Relaxed structures from a DFT study of an O vacancy near the interface of SiO2 on Si(111)

They can include metastable forms and reference structures, such as a clean host or a free molecule. Learned potentials proposed many of the starting structures, and made any amorphous part.

A periodic cell (H6O84Si182), relaxed in r2SCAN:
272
Lattice="11.5491 0 0 0 13.3358 0 -0.2515 0.7446 30.4363" pbc="T T T"
Si 1.946 3.437 0.638
Si 9.432 10.137 0.612
Si 7.541 0.187 0.661
Si 11.303 0.207 0.672
Si 9.47 3.705 0.653
Si 11.496 6.907 0.703
Si 1.798 10.253 0.667
Si 5.572 10.344 0.74
Si 3.735 0.339 0.787
Si 5.595 3.586 0.767
Si 7.621 6.859 0.818
Si 3.703 6.972 0.754
Si 11.426 2.482 1.315
Si 7.572 2.462 1.355
Si 1.839 5.71 1.412
Si 7.5 9.131 1.431
Si 11.416 9.15 1.418
Si 9.442 12.369 1.437
Si 1.77 12.498 1.381
Si 5.632 5.816 1.489
Si 9.571 5.854 1.594
Si 3.697 9.182 1.551
Si 5.624 12.518 1.573
Si 3.761 2.469 1.722
Si 11.428 2.489 3.741
Si 7.615 2.474 3.766
Si 1.832 5.765 3.794
Si 5.659 5.816 3.848
Si 7.55 9.122 3.805
Si 11.436 9.127 3.787
Si 9.486 12.436 3.795
Si 1.796 12.478 3.769
Si 9.55 5.79 3.924
Si 3.735 9.149 3.883
Si 5.65 12.487 3.906
Si 3.752 2.48 4.013
Si 1.781 1.349 4.609
Si 9.524 1.341 4.556
Si 7.59 4.687 4.604
Si 11.474 4.67 4.636
Si 1.802 8.003 4.588
Si 9.504 8.047 4.61
Si 7.577 11.338 4.627
Si 3.705 11.379 4.643
Si 11.43 11.351 4.582
Si 5.707 1.369 4.665
Si 3.747 4.718 4.677
Si 5.653 8.027 4.654
Si 9.535 1.355 6.935
Si 1.827 8.008 6.95
Si 11.449 11.355 6.947
Si 1.806 1.35 6.981
Si 5.709 1.363 7.011
Si 3.762 4.708 7.018
Si 7.611 4.694 6.963
Si 11.473 4.681 6.987
Si 5.681 8.027 7.004
Si 9.529 8.031 6.979
Si 7.607 11.346 6.982
Si 3.738 11.367 6.999
Si 9.533 3.575 7.736
Si 1.81 10.23 7.747
Si 7.625 0.234 7.763
Si 11.436 0.231 7.766
Si 3.755 0.258 7.772
Si 1.839 3.573 7.775
Si 5.699 3.59 7.768
Si 3.751 6.925 7.782
Si 7.607 6.914 7.776
Si 11.459 6.912 7.76
Si 5.675 10.255 7.775
Si 9.537 10.25 7.777
Si 3.774 0.258 10.144
Si 1.854 3.58 10.126
Si 5.727 3.589 10.113
Si 9.551 3.586 10.092
Si -0.063 6.915 10.124
Si 3.774 6.916 10.128
Si 7.624 6.917 10.143
Si 1.826 10.224 10.105
Si 5.699 10.256 10.134
Si 9.556 10.252 10.143
Si 7.633 13.572 10.118
Si 11.449 13.568 10.13
Si -0.088 2.469 10.878
Si 3.8 2.504 10.894
Si 7.647 2.458 10.891
Si 1.861 5.799 10.925
Si 5.69 5.798 10.921
Si 9.562 5.809 10.895
Si 3.764 9.141 10.888
Si 7.631 9.148 10.924
Si 1.837 12.445 10.876
Si 5.707 12.476 10.931
Si -0.087 9.122 10.957
Si 9.528 12.467 10.962
Si -0.067 2.474 13.223
Si 3.83 2.535 13.24
Si 7.678 2.454 13.243
Si 9.593 5.814 13.248
Si 3.78 9.14 13.231
Si 1.846 12.429 13.225
Si 1.892 5.803 13.289
Si 5.699 5.788 13.283
Si -0.082 9.113 13.338
Si 7.653 9.15 13.288
Si 5.723 12.481 13.303
Si 9.519 12.475 13.338
Si 1.901 1.358 13.834
Si 5.729 1.401 14.029
Si -0.038 4.686 14.036
Si 7.669 4.685 13.959
Si 5.711 8.032 13.977
Si 3.786 11.349 14.028
Si 9.593 1.376 14.121
Si 1.889 8.021 14.076
Si 9.525 7.997 14.148
Si -0.103 11.357 14.071
Si 3.786 4.718 14.202
Si 7.607 11.339 14.192
Si 1.961 1.337 16.114
Si 7.71 4.657 16.278
Si 5.729 8.033 16.3
Si 5.742 1.421 16.374
Si 0.016 4.695 16.386
Si 1.925 8.03 16.436
Si 3.777 11.337 16.376
Si 11.409 11.351 16.429
Si 9.644 1.398 16.516
Si 9.509 7.932 16.549
Si 7.586 11.315 16.616
Si 3.808 4.734 16.657
Si 3.829 13.579 17.029
Si 1.806 10.274 17.105
Si 0.113 13.607 17.069
Si 7.638 13.633 17.141
Si 1.861 3.436 17.157
Si 5.829 3.645 17.218
Si 9.638 3.674 17.234
Si 7.482 6.783 17.21
Si 0.001 6.913 17.178
Si 5.593 10.152 17.299
Si 9.535 10.15 17.328
Si 3.897 7.051 17.364
H 3.767 13.62 18.508
O 0.635 13.751 18.639
O 1.618 2.959 18.736
O 1.712 10.332 18.738
O 7.436 0.514 18.765
O 6.145 3.9 18.834
O 6.962 6.466 18.774
O 9.726 3.929 18.871
O 5.289 9.86 18.919
O 4.211 7.441 18.968
O 9.623 9.933 18.978
Si 1.274 1.597 19.548
Si 0.181 6.844 19.508
Si 6.599 5.183 19.732
H 1.197 5.856 19.946
Si 4.594 8.746 19.905
O 10.244 6.322 20.016
O 8 11.638 20.046
O 0.624 8.314 20.088
Si 8.077 13.245 20.099
Si 9.559 4.85 20.203
Si 1.656 9.573 20.156
O 9.616 13.702 20.229
O 2.591 1.044 20.306
Si 8.959 10.381 20.385
O 7.975 4.906 20.54
O 3.178 9.193 20.544
O 0.158 1.899 20.669
O 5.384 5.403 20.798
O 8.046 9.251 21.083
O 5.579 8.57 21.21
O 1.154 10.658 21.23
Si 10.662 0.869 21.348
O 7.278 13.79 21.352
O 10.289 4.188 21.463
O 10.09 10.763 21.458
O 4.832 1.398 21.58
Si 3.23 1.467 21.722
O -0.091 12.931 21.93
Si -0.064 11.32 22.033
O 2.723 2.973 22.08
Si 6.787 9.23 22.106
Si 6.167 0.951 22.367
Si 5.203 5.544 22.405
O 9.929 1.756 22.491
O 1.478 7.214 22.636
O 6.445 10.711 22.68
Si 10.42 3.282 22.778
O 3.972 6.509 22.849
O 6.624 6.108 22.892
O 2.734 13.814 22.912
H 0.758 7.696 23.05
O 6.793 2.205 23.163
O 5.058 4.15 23.225
O 0.383 3.218 23.272
Si 1.956 3.412 23.448
O 5.829 13.126 23.411
O 7.209 8.454 23.486
Si 2.533 6.469 23.615
O 0.103 10.901 23.57
O 2.218 4.919 23.858
O 9.585 3.957 23.964
Si 6.213 11.669 23.972
Si 6.049 3.244 24.132
Si 7.119 6.984 24.139
Si 2.351 0.816 24.462
O 2.451 2.424 24.633
O 8.517 6.319 24.663
O 0.819 13.755 24.729
O 4.929 11.197 24.827
H 9.941 13.122 24.757
O 7.186 4.08 24.928
Si 8.661 4.729 24.996
Si 0.83 10.686 24.988
O 2.407 11.007 24.981
O 7.481 11.769 24.981
O 2.421 7.117 25.101
O 5.162 2.449 25.231
O 0.729 9.118 25.314
O 6.051 6.909 25.366
O 3.373 13.373 25.443
Si 3.658 11.784 25.627
Si 11.132 13.165 25.599
O 0.104 11.678 26.043
Si 1.562 8.01 26.144
O 9.278 4.523 26.485
O 5.088 4.635 26.506
Si 7.694 12.041 26.584
Si 4.891 3.051 26.714
Si 5.708 6.087 26.723
O 10.814 0.815 26.847
O 7.472 13.644 26.871
O 0.412 7.262 27.013
O 9.132 11.545 27.055
O 2.649 8.648 27.157
O 3.91 11.536 27.208
O 3.438 2.887 27.363
O 6.536 11.253 27.378
O 7.088 5.861 27.547
O 4.597 6.861 27.56
O 5.915 2.321 27.72
O 9.429 7.091 27.697
O 10.583 9.467 27.761
Si 9.411 3.74 27.87
Si 7.224 1.428 27.998
O 8.434 2.504 28.023
Si 10.815 7.911 27.985
Si -0.191 1.608 28.13
O 1.405 1.573 28.142
O 10.898 3.192 28.098
Si 3.867 8.176 28.105
Si 5.141 10.918 28.07
O 4.991 9.316 28.16
Si 10.111 10.999 28.342
Si 8.266 6.363 28.498
Si 2.637 2.457 28.681
O 8.999 4.878 29.114
O 7.149 0.762 29.461
O 10.778 0.97 29.482
O 2.077 3.762 29.5
O 11.234 7.535 29.505
O 8.881 10.581 29.464
O 3.545 1.486 29.613
O 7.623 7.259 29.643
O 3.288 7.826 29.559
H 1.66 10.922 29.621
O 5.11 11.465 29.582
H 5.202 4.317 29.717

A periodic cell (H6O84Si182), relaxed in r2SCAN:
272
Lattice="11.5491 0 0 0 13.3358 0 -0.2515 0.7446 30.4363" pbc="T T T"
Si 9.51 3.612 0.545
Si 9.506 10.207 0.646
Si 7.6 0.209 0.65
Si 11.45 0.29 0.67
Si 0.022 6.875 0.718
Si 3.726 6.91 0.727
Si 1.827 10.284 0.692
Si 5.582 10.366 0.707
Si 3.774 0.41 0.78
Si 1.941 3.468 0.752
Si 5.665 3.597 0.812
Si 7.608 6.957 0.808
Si 7.629 2.461 1.409
Si 11.439 2.514 1.427
Si 9.568 5.816 1.426
Si 11.458 9.132 1.431
Si 1.847 12.526 1.429
Si 9.541 12.452 1.408
Si 1.878 5.719 1.52
Si 5.674 5.833 1.517
Si 3.727 9.15 1.481
Si 7.537 9.209 1.463
Si 5.659 12.547 1.521
Si 3.804 2.515 1.76
Si 7.633 2.477 3.793
Si 11.456 2.501 3.807
Si 9.56 5.813 3.798
Si 11.456 9.146 3.798
Si 3.756 9.156 3.837
Si 7.589 9.181 3.825
Si 1.84 12.504 3.803
Si 9.542 12.477 3.784
Si 1.857 5.78 3.869
Si 5.685 5.834 3.866
Si 5.678 12.512 3.871
Si 3.781 2.498 4.047
Si 9.544 1.363 4.594
Si 7.627 4.707 4.589
Si 11.46 4.705 4.634
Si 1.828 8.029 4.597
Si 9.523 8.045 4.587
Si 5.681 8.058 4.636
Si 3.748 11.384 4.626
Si 7.614 11.393 4.618
Si 11.464 11.374 4.586
Si 1.81 1.371 4.653
Si 5.729 1.378 4.685
Si 3.779 4.735 4.715
Si 1.822 1.366 7.011
Si 5.719 1.372 7.026
Si 9.545 1.37 6.962
Si 3.778 4.725 7.045
Si 7.63 4.716 6.953
Si 11.469 4.71 6.986
Si 1.84 8.039 6.957
Si 9.538 8.045 6.962
Si 5.692 8.055 6.991
Si 3.759 11.382 6.989
Si 7.625 11.381 6.977
Si 11.463 11.377 6.952
Si 9.54 3.596 7.748
Si 1.826 10.258 7.749
Si 11.446 0.248 7.784
Si 3.768 0.269 7.785
Si 7.635 0.254 7.785
Si 1.838 3.598 7.778
Si 5.718 3.606 7.77
Si 7.615 6.935 7.767
Si 11.467 6.938 7.757
Si 3.764 6.951 7.782
Si 5.694 10.279 7.769
Si 9.546 10.266 7.763
Si 11.446 0.249 10.145
Si 7.629 0.251 10.134
Si 1.846 3.599 10.13
Si 5.728 3.604 10.114
Si 9.547 3.604 10.1
Si -0.065 6.94 10.119
Si 3.773 6.939 10.128
Si 7.62 6.94 10.136
Si 1.825 10.25 10.105
Si 5.7 10.276 10.13
Si 9.552 10.271 10.133
Si 3.773 0.269 10.154
Si 3.795 2.519 10.893
Si 7.643 2.473 10.898
Si 11.455 2.486 10.889
Si 1.856 5.82 10.919
Si 5.687 5.815 10.917
Si 9.558 5.832 10.886
Si 11.457 9.146 10.949
Si 3.76 9.164 10.884
Si 7.628 9.17 10.922
Si 1.833 12.464 10.89
Si 5.702 12.489 10.941
Si 9.524 12.48 10.971
Si -0.085 2.488 13.236
Si 3.815 2.544 13.242
Si 7.662 2.467 13.245
Si 9.581 5.837 13.235
Si 3.759 9.16 13.225
Si 1.829 12.448 13.237
Si 1.874 5.819 13.282
Si 5.687 5.802 13.278
Si -0.1 9.137 13.328
Si 7.638 9.175 13.287
Si 5.704 12.49 13.31
Si 9.502 12.489 13.347
Si 1.883 1.375 13.852
Si 7.663 4.701 13.944
Si 5.715 1.407 14.033
Si -0.059 4.706 14.031
Si 5.692 8.051 13.956
Si 3.764 11.362 14.039
Si 9.569 1.389 14.13
Si 1.864 8.039 14.061
Si 9.51 8.018 14.137
Si 11.43 11.375 14.08
Si 3.767 4.731 14.19
Si 7.586 11.361 14.205
Si 1.926 1.351 16.136
Si 7.697 4.665 16.257
Si 5.691 8.048 16.272
Si 5.716 1.417 16.379
Si -0.022 4.718 16.38
Si 1.88 8.042 16.417
Si 3.739 11.347 16.388
Si 11.378 11.367 16.44
Si 9.601 1.41 16.527
Si 9.478 7.957 16.534
Si 3.771 4.736 16.638
Si 7.545 11.34 16.633
Si 3.797 13.589 17.042
Si 1.767 10.278 17.118
Si 0.066 13.627 17.08
Si 1.81 3.458 17.161
Si 5.802 3.649 17.164
Si 7.452 6.801 17.16
Si -0.042 6.933 17.18
Si 7.603 13.652 17.206
Si 9.617 3.681 17.252
Si 3.85 7.052 17.314
Si 5.555 10.157 17.295
Si 9.492 10.174 17.322
H 3.751 13.621 18.521
O 0.542 0.459 18.662
O 1.516 3.006 18.74
O 6.924 6.486 18.716
O 7.417 0.545 18.833
O 6.151 3.885 18.77
O 1.657 10.31 18.752
O 9.738 3.906 18.893
O 4.132 7.436 18.92
O 5.245 9.844 18.909
O 9.563 9.969 18.971
Si 0.171 6.823 19.508
Si 1.199 1.64 19.558
Si 6.571 5.188 19.651
H 1.214 5.837 19.876
Si 4.541 8.714 19.87
O 10.259 6.278 20.057
O 0.605 8.283 20.127
O 7.974 11.686 20.113
Si 9.528 4.825 20.225
Si 1.62 9.557 20.174
Si 8.034 13.295 20.193
O 2.551 1.103 20.261
Si 8.906 10.393 20.386
O 9.552 13.798 20.363
O 7.933 4.914 20.473
O 3.147 9.181 20.548
O 0.141 1.915 20.741
O 5.314 5.408 20.658
O 7.99 9.24 21.043
O 5.543 8.46 21.141
O 1.12 10.637 21.257
Si 10.654 0.897 21.455
O 4.786 1.382 21.533
O 10.141 4.163 21.546
O 10.05 10.733 21.453
O 7.231 13.817 21.463
Si 3.188 1.464 21.691
Si 6.721 9.146 22.045
Si -0.116 11.291 22.045
O -0.133 12.903 21.954
O 2.745 2.961 22.137
Si 5.203 5.532 22.267
Si 6.023 0.865 22.423
O 1.395 6.782 22.576
O 6.29 10.609 22.589
O 10.036 1.781 22.673
O 6.654 6.106 22.671
O 3.955 6.457 22.761
O 2.665 13.768 22.835
Si 10.457 3.345 22.888
H 0.593 7.161 22.941
O 5.139 4.106 23.023
O 0.454 3.437 23.248
O 5.549 12.948 23.294
O 7.136 8.411 23.45
O 6.539 1.974 23.461
Si 2.018 3.385 23.529
Si 2.566 6.336 23.608
O -0.005 10.842 23.58
Si 6.015 11.535 23.88
Si 7.054 6.895 24.008
Si 5.975 3.308 24.146
O 2.487 4.802 24.084
O 9.73 4.011 24.153
Si 2.28 0.691 24.395
O 8.453 6.329 24.63
O 0.758 13.579 24.647
O 2.366 2.28 24.657
O 7.24 4.069 24.765
O 4.798 11.011 24.798
O 7.302 11.71 24.861
H 9.853 13.102 24.914
O 2.373 7.163 24.997
Si 0.694 10.574 24.999
O 2.281 10.85 24.992
Si 8.656 4.761 25.064
O 5.835 6.619 25.06
O 0.544 9.01 25.326
O 3.309 13.225 25.348
O 4.99 3.016 25.388
Si 3.539 11.641 25.592
Si 11.124 13.075 25.635
Si 1.457 7.92 26.091
O -0.002 11.561 26.075
Si 7.523 11.855 26.462
O 9.062 4.638 26.623
Si 5.807 6.359 26.665
O 11.017 0.684 26.927
O 0.353 7.069 26.945
O 8.891 11.082 26.857
O 7.508 13.411 26.904
Si 5.165 3.359 26.958
O 5.929 4.796 27.094
O 7.052 7.264 27.134
O 2.452 8.575 27.192
O 3.78 11.454 27.187
O 4.401 6.835 27.272
O 6.377 11.069 27.272
O 5.992 2.158 27.643
O 8.564 2.316 27.744
O 3.73 3.426 27.675
O 10.957 3.198 27.812
O 10.674 9.317 27.847
Si 7.33 1.313 27.934
O 1.625 1.865 27.87
Si 9.413 3.677 27.879
Si 0.029 1.714 28.02
Si 9.194 10.006 28.043
Si 4.998 10.823 28.047
O 9.463 7.033 28.112
Si 10.935 7.715 28.084
Si 3.719 8.056 28.057
Si 8.072 7.906 28.199
O 4.801 9.235 28.194
Si 2.733 2.696 28.703
O 9.148 4.371 29.323
O 7.286 0.764 29.448
O 9.172 10.859 29.432
O 11.174 1.102 29.461
O 0.058 7.502 29.532
O 3.288 7.578 29.526
O 5.117 11.432 29.529
O 3.524 1.603 29.617
O 1.993 3.847 29.594
O 7.305 7.684 29.603
H 1.603 11.005 29.635
H 5.26 4.329 29.767

A periodic cell (H6O84Si182), relaxed in r2SCAN:
272
Lattice="11.5491 0 0 0 13.3358 0 -0.2515 0.7446 30.4363" pbc="T T T"
Si 9.475 3.555 0.538
Si 7.587 0.209 0.659
Si 11.412 0.273 0.681
Si 1.913 3.438 0.711
Si 11.448 6.843 0.722
Si 3.655 6.887 0.71
Si 9.487 10.186 0.7
Si 1.806 10.272 0.698
Si 5.582 10.351 0.72
Si 3.749 0.393 0.785
Si 5.645 3.59 0.798
Si 7.516 7.056 0.813
Si 9.439 5.792 1.349
Si 7.596 2.448 1.434
Si 11.416 2.497 1.427
Si 11.442 9.106 1.446
Si 9.513 12.439 1.433
Si 1.817 12.515 1.432
Si 1.798 5.698 1.474
Si 5.623 5.836 1.486
Si 3.709 9.133 1.465
Si 5.637 12.537 1.51
Si 7.512 9.246 1.558
Si 3.779 2.511 1.74
Si 9.513 5.801 3.748
Si 7.604 2.473 3.808
Si 11.437 2.496 3.805
Si 1.813 5.768 3.835
Si 5.654 5.83 3.844
Si 3.737 9.147 3.827
Si 11.434 9.134 3.81
Si 1.817 12.499 3.805
Si 9.52 12.47 3.804
Si 7.573 9.193 3.893
Si 5.66 12.508 3.865
Si 3.756 2.496 4.031
Si 9.525 1.362 4.595
Si 7.596 4.708 4.585
Si 11.416 4.706 4.615
Si 1.81 8.014 4.587
Si 5.655 8.049 4.64
Si 9.503 8.022 4.592
Si 3.729 11.377 4.618
Si 11.445 11.365 4.593
Si 1.79 1.367 4.65
Si 5.7 1.373 4.683
Si 3.745 4.736 4.692
Si 7.591 11.406 4.652
Si 7.607 4.715 6.948
Si 1.826 8.029 6.95
Si 1.808 1.362 7.008
Si 5.698 1.369 7.024
Si 9.53 1.369 6.963
Si 3.755 4.722 7.027
Si 11.446 4.709 6.971
Si 5.673 8.047 6.994
Si 9.526 8.034 6.964
Si 3.745 11.377 6.983
Si 7.609 11.388 7
Si 11.449 11.371 6.956
Si 9.521 3.596 7.742
Si 1.814 10.249 7.743
Si 11.432 0.246 7.782
Si 3.752 0.263 7.785
Si 7.619 0.262 7.793
Si 1.818 3.597 7.767
Si 5.695 3.605 7.761
Si 3.747 6.942 7.782
Si 7.6 6.93 7.769
Si 11.454 6.931 7.758
Si 5.677 10.274 7.771
Si 9.532 10.26 7.764
Si 11.439 0.247 10.143
Si 7.622 0.256 10.139
Si 1.836 3.597 10.121
Si 5.717 3.603 10.108
Si 9.537 3.604 10.095
Si -0.072 6.935 10.119
Si 3.764 6.933 10.128
Si 7.612 6.937 10.138
Si 1.819 10.245 10.101
Si 5.692 10.274 10.129
Si 9.546 10.268 10.133
Si 3.765 0.266 10.152
Si 3.785 2.518 10.888
Si 7.634 2.477 10.9
Si 11.446 2.486 10.886
Si 1.848 5.814 10.918
Si 5.681 5.812 10.916
Si 9.552 5.828 10.887
Si 11.452 9.144 10.946
Si 3.755 9.16 10.88
Si 7.621 9.168 10.92
Si 1.826 12.46 10.886
Si 5.698 12.49 10.939
Si 9.517 12.48 10.97
Si -0.086 2.489 13.233
Si 3.813 2.545 13.238
Si 7.662 2.471 13.249
Si 9.582 5.832 13.238
Si 3.762 9.159 13.22
Si 1.83 12.446 13.233
Si 1.874 5.813 13.279
Si 5.689 5.801 13.278
Si -0.098 9.137 13.325
Si 7.638 9.174 13.283
Si 5.71 12.494 13.307
Si 9.504 12.49 13.347
Si 1.882 1.373 13.845
Si 5.714 1.412 14.034
Si -0.057 4.703 14.04
Si 7.664 4.702 13.954
Si 1.867 8.033 14.05
Si 5.694 8.05 13.955
Si 3.771 11.364 14.026
Si 9.57 1.391 14.133
Si 9.512 8.017 14.129
Si 11.431 11.375 14.079
Si 3.77 4.731 14.189
Si 7.591 11.36 14.204
Si 1.933 1.353 16.128
Si 7.708 4.67 16.271
Si 5.702 8.053 16.271
Si 5.72 1.429 16.382
Si -0.007 4.716 16.393
Si 1.894 8.038 16.401
Si 3.758 11.352 16.371
Si 11.391 11.37 16.439
Si 9.611 1.415 16.533
Si 9.487 7.957 16.523
Si 3.786 4.745 16.637
Si 7.562 11.341 16.633
Si 3.803 13.592 17.035
Si 1.791 10.276 17.081
Si 0.079 13.63 17.083
Si 1.837 3.457 17.162
Si 5.812 3.661 17.184
Si 7.463 6.809 17.165
Si -0.032 6.941 17.171
Si 7.609 13.656 17.194
Si 9.628 3.688 17.266
Si 3.864 7.061 17.319
Si 5.571 10.163 17.291
Si 9.511 10.168 17.319
H 3.746 13.62 18.515
O 0.564 0.459 18.663
O 1.587 2.989 18.744
O 6.936 6.508 18.726
O 1.72 10.289 18.715
O 7.411 0.547 18.822
O 6.146 3.915 18.794
O 9.744 3.923 18.909
O 4.151 7.45 18.924
O 5.265 9.856 18.908
O 9.592 9.927 18.966
Si 0.188 6.842 19.498
Si 1.232 1.634 19.561
Si 6.58 5.217 19.67
H 1.23 5.852 19.857
Si 4.567 8.728 19.875
O 10.278 6.301 20.058
O 0.631 8.3 20.122
Si 1.656 9.568 20.147
O 8.028 11.678 20.054
Si 9.541 4.852 20.235
Si 8.055 13.284 20.162
O 2.554 1.057 20.293
O 9.559 13.83 20.33
Si 8.944 10.387 20.375
O 7.947 4.946 20.49
O 3.173 9.189 20.558
O 0.15 1.953 20.714
O 5.338 5.452 20.694
O 8.026 9.258 21.071
O 5.572 8.49 21.15
O 1.156 10.694 21.179
Si 10.66 0.935 21.421
O 10.09 10.755 21.433
O 7.247 13.744 21.448
O 4.805 1.317 21.569
O 10.156 4.204 21.563
Si 3.207 1.414 21.717
O -0.112 12.946 21.911
Si -0.069 11.335 21.986
O 2.761 2.914 22.146
Si 6.746 9.176 22.062
Si 5.215 5.569 22.303
Si 6.089 0.87 22.431
O 1.398 6.737 22.531
O 10.035 1.804 22.645
O 6.321 10.652 22.588
O 6.654 6.142 22.736
O 3.959 6.489 22.799
Si 10.461 3.362 22.893
H 0.565 7.068 22.874
O 2.694 13.729 22.876
O 5.137 4.139 23.051
O 6.657 2.066 23.337
O 0.461 3.429 23.253
O 5.698 13.016 23.427
Si 2.028 3.362 23.526
O 7.143 8.447 23.478
O 0.103 10.895 23.514
Si 2.546 6.313 23.595
Si 6.089 11.542 23.915
Si 6.02 3.312 24.118
O 2.51 4.779 24.062
Si 7.073 6.937 24.066
O 9.734 4.016 24.167
Si 2.297 0.689 24.428
O 2.378 2.278 24.672
O 8.484 6.355 24.651
O 0.763 13.61 24.66
O 7.24 4.107 24.787
O 4.838 11.04 24.796
Si 0.747 10.604 24.947
O 7.383 11.593 24.904
H 9.849 13.116 24.852
O 2.265 7.096 24.995
O 2.331 10.851 25.047
Si 8.668 4.783 25.079
O 5.895 6.682 25.162
O 0.549 9.041 25.243
O 5.044 2.864 25.322
O 3.316 13.234 25.399
Si 3.595 11.655 25.624
Si 11.107 13.072 25.596
O -0.014 11.556 26.002
Si 1.39 7.931 26.052
Si 7.577 11.719 26.508
O 9.086 4.663 26.645
Si 5.805 6.254 26.735
Si 5.119 3.21 26.902
O 0.166 7.243 26.927
O 8.995 11.001 26.885
O 10.957 13.923 26.946
O 7.507 13.263 26.974
O 5.833 4.661 27.053
O 2.41 8.498 27.169
O 3.895 11.462 27.203
O 4.382 6.756 27.299
O 6.468 10.859 27.284
O 7.083 6.965 27.376
O 8.498 2.273 27.539
O 5.932 2.014 27.619
O 3.665 3.273 27.583
O 10.931 3.109 27.738
Si 9.389 3.587 27.828
Si 7.319 1.245 27.904
O 1.577 1.744 27.897
O 9.291 8.426 27.942
Si -0.021 1.631 28.022
Si 3.676 7.987 28.047
O 11.2 9.735 28.043
Si 10.983 8.096 28.09
Si 9.606 10.137 28.085
Si 5.066 10.733 28.059
O 4.728 9.179 28.2
Si 2.697 2.609 28.68
Si 8.119 7.059 28.657
O 9.128 4.112 29.332
O 7.364 0.814 29.452
O 11.085 1.066 29.469
O -0.194 7.476 29.502
O 3.193 7.536 29.511
O 9.152 10.788 29.47
O 5.223 11.366 29.527
O 3.51 1.554 29.614
O 1.975 3.787 29.555
O 7.234 8.097 29.623
H 1.584 11.006 29.643
H 5.253 4.296 29.749
